Relaxed surfaces of KTe2Y2Th6Al14 (R-3m)

Miller indices refer to the conventional cell with roughly a = 4.4 Å, c = 111.9 Å. A slab's termination, or an adsorbate's site, needn't be the most stable one. Unless it was free, the lattice is the bulk crystal's, which may come from another functional.

A (0001) slab (28 Al, 2 K, 4 Te, 12 Th and 4 Y atoms), relaxed in r2SCAN:
50
Lattice="4.3971 0 0 0 7.6159 0 0 0 53.3214" pbc="T T F"
K 0 0.01 8.188
Te 0 2.581 10.207
Te 2.199 6.297 10.199
Y 2.199 1.283 11.907
Y 0 5.063 11.954
Al 0 0 14.003
Al 2.199 3.807 13.997
Al 2.199 6.345 14.132
Al 0 2.539 14.159
Th 2.199 1.266 16.16
Th 0 5.079 16.163
Al 0 -0.001 18.264
Al 0 2.538 18.271
Al 2.199 3.807 18.263
Al 2.199 6.346 18.271
Th 2.199 1.27 20.364
Th 0 5.076 20.364
Al 0 0 22.459
Al 0 2.539 22.47
Al 2.199 3.808 22.459
Al 2.199 6.347 22.47
Th 2.199 1.269 24.563
Th 0 5.077 24.563
Al 0 0 26.655
Al 0 2.539 26.666
Al 2.199 3.808 26.655
Al 2.199 6.347 26.666
Th 2.199 1.27 28.759
Th 0 5.077 28.758
Al 0 0 30.851
Al 0 2.539 30.863
Al 2.199 3.808 30.852
Al 2.199 6.347 30.862
Th 2.199 1.269 32.958
Th 0 5.079 32.957
Al 0 0 35.05
Al 0 2.539 35.057
Al 2.199 3.808 35.05
Al 2.199 6.348 35.058
Th 2.199 1.272 37.161
Th 0 5.076 37.158
Al 0 0 39.162
Al 2.199 3.809 39.189
Al 0 2.539 39.318
Al 2.199 6.348 39.325
Y 2.199 1.256 41.415
Y 0 5.092 41.368
Te 2.199 3.858 43.123
Te 0 7.574 43.115
K 0 2.529 45.134

A (0001) slab with K beyond the crystal's formula (14 Al, 2 K, 2 Te, 6 Th and 2 Y atoms), relaxed in r2SCAN:
26
Lattice="4.3971 0 0 -2.1985 3.808 0 0 0 53.3214" pbc="T T F"
K 0 0 8.024
Te 0 2.539 10.183
Y 2.199 1.269 11.978
Al 0 0 13.985
Al 0 2.539 14.128
Th 2.199 1.269 16.157
Al 0 0 18.262
Al 0 2.539 18.269
Th 2.199 1.269 20.365
Al 0 0 22.459
Al 0 2.539 22.468
Th 2.199 1.269 24.563
Al 0 0 26.657
Al 0 2.539 26.665
Th 2.199 1.269 28.758
Al 0 0 30.853
Al 0 2.539 30.862
Th 2.199 1.269 32.956
Al 0 0 35.052
Al 0 2.539 35.059
Th 2.199 1.269 37.165
Al 0 0 39.193
Al 0 2.539 39.337
Y 2.199 1.269 41.343
Te 0 0 43.139
K 0 2.539 45.298

A (0001) slab with K2Te4Y2 beyond the crystal's formula (28 Al, 4 K, 8 Te, 12 Th and 6 Y atoms), relaxed in r2SCAN:
58
Lattice="4.3971 0 0 0 7.6159 0 0 0 61.58" pbc="T T F"
Y 0 0.148 8.428
Te 2.199 6.087 9.242
Te 0 2.614 9.587
K 2.199 1.29 11.911
K 0 5.059 11.933
Te 2.199 3.81 14.337
Te 0 7.611 14.321
Y 0 2.534 16.058
Y 2.199 6.352 16.057
Al 2.199 1.27 18.124
Al 0 5.078 18.124
Al 0 0.001 18.277
Al 2.199 3.808 18.28
Th 0 2.54 20.292
Th 2.199 6.347 20.291
Al 0 0.001 22.402
Al 2.199 1.27 22.393
Al 2.199 3.809 22.402
Al 0 5.078 22.393
Th 0 2.539 24.494
Th 2.199 6.347 24.494
Al 0 0.001 26.6
Al 2.199 1.269 26.588
Al 2.199 3.809 26.6
Al 0 5.077 26.588
Th 0 2.539 28.692
Th 2.199 6.347 28.692
Al 0 0 30.796
Al 2.199 1.269 30.784
Al 2.199 3.808 30.796
Al 0 5.077 30.784
Th 0 2.538 32.888
Th 2.199 6.346 32.888
Al 0 0 34.992
Al 2.199 1.269 34.98
Al 2.199 3.808 34.992
Al 0 5.077 34.98
Th 0 2.538 37.086
Th 2.199 6.346 37.086
Al 0 0 39.187
Al 2.199 1.268 39.178
Al 2.199 3.808 39.187
Al 0 5.076 39.178
Th 0 2.538 41.289
Th 2.199 6.346 41.288
Al 2.199 1.269 43.303
Al 0 5.077 43.3
Al 0 -0.001 43.456
Al 2.199 3.808 43.456
Y 0 2.534 45.523
Y 2.199 6.351 45.522
Te 0 5.075 47.243
Te 2.199 1.274 47.259
K 2.199 3.827 49.647
K 0 7.595 49.669
Te 2.199 6.271 51.993
Te 0 2.799 52.338
Y 2.199 1.121 53.152
